Relaxed surfaces of ScC3Re2W (P3m1)

Miller indices refer to the conventional cell with roughly a = 2.9 Å, c = 10.4 Å. A slab's termination, or an adsorbate's site, needn't be the most stable one. Unless it was free, the lattice is the bulk crystal's, which may come from another functional.

A (0001) slab (12 C, 8 Re, 4 Sc and 4 W atoms), relaxed in r2SCAN with the first 16 atoms held:
28
Lattice="2.9452 0 0 0 5.1012 0 0 0 35.8239" pbc="T T F"
W 1.473 0.85 13.005
W 0 3.401 13.005
Re 0 1.7 15.274
Re 1.473 4.251 15.274
C 1.473 0.85 16.483
C 0 3.401 16.483
Sc 0 0 17.912
Sc 1.473 2.551 17.912
C 0 1.7 19.427
C 1.473 4.251 19.427
Re 1.473 0.85 20.677
Re 0 3.401 20.677
C 0 1.7 22.105
C 1.473 4.251 22.105
W 1.473 0.85 23.467
W 0 3.401 23.467
Sc 0 0.032 7.728
C 0 1.713 8.972
C 1.473 4.221 8.958
Re 1.473 0.864 10.242
Re 0 3.376 10.184
C 1.473 4.251 11.637
C 0 1.703 11.653
Re 0 1.689 25.714
Re 1.473 4.286 25.777
C 1.473 0.859 26.889
C 0 3.46 26.951
Sc 1.473 2.561 28.191

A (0001) slab (6 C, 4 Re, 2 Sc and 2 W atoms), relaxed in r2SCAN with the first 6 atoms held:
14
Lattice="2.9452 0 0 -1.4726 2.5506 0 0 0 33.5546" pbc="T T F"
Re 1.473 0.85 12.853
C 0 1.7 14.281
W 1.473 0.85 15.643
Re 0 1.7 17.912
C 1.473 0.85 19.12
Sc 0 0 20.55
Re 0 1.7 7.503
C 1.473 0.85 8.669
Sc 0 0 10.112
C 0 1.7 11.606
C 0 1.7 22.07
Re 1.473 0.85 23.316
C 0 1.7 24.784
W 1.473 0.85 26.072

A (01-11) slab (15 C, 10 Re, 5 Sc and 5 W atoms), relaxed in r2SCAN with the first 12 atoms held:
35
Lattice="2.9452 0 0 -1.4726 10.7684 0 0 0 26.8363" pbc="T T F"
W 1.473 6.367 11.292
C 0 2.241 11.422
Re 1.473 3.657 11.952
Re 1.473 8.975 12.406
C 0 10.35 12.946
C 1.473 5.447 13.266
Sc 0 1.171 13.433
W 0 6.971 13.77
C 1.473 2.845 13.9
Re 0 4.261 14.43
Re 0 9.579 14.884
C 0 0.186 15.424
Re 1.473 7.739 7.749
C 0 9.089 7.785
Sc 0 0 8.281
C 1.473 4.257 8.579
C 1.473 1.599 8.846
W 0 5.636 8.836
Re 0 2.953 9.483
Re 0 8.374 9.917
C 1.473 9.745 10.396
C 0 4.862 10.848
Sc 1.473 0.547 10.908
C 0 6.038 15.717
Sc 1.473 1.842 15.935
W 1.473 7.58 16.182
C 0 3.461 16.442
Re 1.473 4.872 16.895
Re 1.473 10.363 17.393
C 1.473 0.83 18.067
C 1.473 6.74 18.157
W 0 8.256 18.423
Sc 0 2.528 18.562
C 1.473 4.191 18.974
Re 0 5.594 19.187

A (01-12) slab (15 C, 10 Re, 5 Sc and 5 W atoms), relaxed in r2SCAN with the first 12 atoms held:
35
Lattice="2.9452 0 0 0 11.6394 0 0 0 25.4603" pbc="T T F"
Sc 1.473 1.084 10.816
C 0 2.818 10.916
Re 1.473 4.315 11.133
C 1.473 6.343 12.035
W 0 7.94 12.203
Re 0 10.725 12.736
C 1.473 0.544 12.971
Sc 0 2.202 13.109
C 1.473 3.936 13.209
Re 0 5.433 13.425
C 0 7.461 14.328
W 1.473 9.058 14.495
C 1.473 4.337 7.723
W 0 5.706 7.761
C 1.473 9.8 8.241
Re 0 8.408 8.305
Sc 0 11.557 8.382
C 1.473 1.681 8.564
Re 0 3.137 8.87
C 0 5.28 9.816
W 1.473 6.862 9.983
Re 1.473 9.62 10.419
C 0 11.068 10.606
Re 1.473 0.179 15
C 0 1.7 15.261
Sc 1.473 3.405 15.405
C 0 5.079 15.567
Re 1.473 6.545 15.729
C 1.473 8.648 16.612
W 0 10.234 16.701
Re 0 1.441 17.203
C 1.473 2.702 17.692
Sc 0 4.566 17.835
Re 0 7.678 17.839
C 1.473 6.257 17.917

A (01-13) slab (15 C, 10 Re, 5 Sc and 5 W atoms), relaxed in r2SCAN with the first 7 atoms held:
35
Lattice="2.9452 0 0 -1.4726 12.9616 0 0 0 23.6644" pbc="T T F"
C 1.473 4.706 11.619
Re 0 6.217 11.567
Sc 0 2.981 11.828
C 1.473 1.325 11.985
W 1.473 9.974 11.979
Re 1.473 12.81 12.012
C 0 8.373 12.097
C 1.472 1.777 7.393
Sc 1.472 12.83 7.534
Re 0 3.141 7.644
C 0 11.106 7.685
W 1.472 6.981 7.944
C 0 5.314 8.042
Re 1.472 9.737 8.045
Re 1.473 4.728 9.544
C 0 3.159 9.6
Sc 1.473 1.4 9.746
C 1.473 12.73 9.825
Re 0 11.276 9.885
C 1.473 6.862 10.036
W 0 8.478 9.96
Re 1.473 7.744 13.664
C 0 6.263 13.769
Sc 1.473 4.582 13.883
Re 1.473 1.302 14.029
C 0 2.857 14.049
W 0 11.531 13.959
C 1.473 9.882 14.129
Re 0 9.311 15.611
C 1.473 7.875 15.874
Re 0.001 2.97 15.998
W 1.472 12.887 15.966
Sc 0 6.166 16.082
C 0 11.461 16.059
C 1.473 4.301 16.28

A (10-10) slab (12 C, 8 Re, 4 Sc and 4 W atoms), relaxed in r2SCAN with the first 10 atoms held:
28
Lattice="2.9452 0 0 0 10.462 0 0 0 24.2521" pbc="T T F"
C 0 1.477 10.851
C 0 4.156 10.851
Re 0 7.787 10.851
Re 1.473 2.728 11.701
W 1.473 5.517 11.701
C 1.473 8.995 11.701
Sc 0 10.424 12.551
C 1.473 1.477 13.401
C 1.473 4.156 13.401
Re 1.473 7.787 13.401
Sc 0 0.098 7.343
C 1.473 1.469 8.163
C 1.473 4.14 8.544
Re 1.473 7.776 8.508
C 0 9.06 9.021
Re 0 2.659 9.126
W 0 5.435 9.126
Sc 1.473 10.438 9.949
Re 0 2.717 14.205
W 0 5.544 14.223
C 0 9.002 14.356
Sc 1.473 0.057 15.286
C 0 4.138 15.871
Re 0 7.678 15.932
C 0 1.499 16.071
Re 1.473 2.797 16.602
W 1.473 5.513 16.634
C 1.473 7.562 17.129
